Relaxed surfaces of LiSr2O5 (C2/m)

Miller indices refer to the conventional cell with roughly a = 7.5 Å, b = 3.5 Å, c = 15.9 Å, beta = 104.6°. A slab's termination, or an adsorbate's site, needn't be the most stable one. Unless it was free, the lattice is the bulk crystal's, which may come from another functional.

A (20-3) slab (6 Li, 30 O and 12 Sr atoms), relaxed in r2SCAN with the first 16 atoms held:
48
Lattice="3.4792 0 0 -1.7396 17.0591 0 0 0 24.5485" pbc="T T F"
Li 1.74 12.574 11.141
O 0 11.476 11.224
O 0 7.889 11.371
O 0 4.346 11.53
O 0 0.782 11.69
O 1.74 14.357 11.833
Sr 1.74 9.72 12.019
Sr 1.74 6.161 12.196
Sr 1.74 2.607 12.353
Sr 0 16.107 12.529
O 0 11.47 12.715
O 0 7.987 12.858
O 0 4.422 13.019
O 0 0.879 13.177
O 1.74 14.351 13.325
Li 0 13.253 13.408
O 1.74 13.078 7.75
O 1.74 9.537 7.929
Li 0 14.225 7.924
O 1.74 6.002 8.091
O 1.74 2.471 8.24
O 0 16.086 8.347
Sr 0 11.345 8.629
Sr 0 7.796 8.816
Sr 0 4.252 8.97
Sr 0 0.706 9.08
O 1.74 13.153 9.254
O 1.74 9.628 9.429
O 1.74 6.065 9.592
O 1.74 2.513 9.743
O 0 15.947 9.852
Li 1.74 14.928 9.984
Li 0 10.899 14.564
O 1.74 9.88 14.697
O 1.74 6.256 14.806
O 1.74 2.703 14.956
O 0 16.2 15.12
O 0 12.675 15.294
Sr 0 8.063 15.468
Sr 0 4.517 15.578
Sr 0 0.973 15.733
Sr 1.74 14.483 15.919
O 1.74 9.741 16.202
O 1.74 6.297 16.309
O 1.74 2.766 16.458
Li 1.74 11.602 16.625
O 0 16.29 16.62
O 0 12.75 16.798
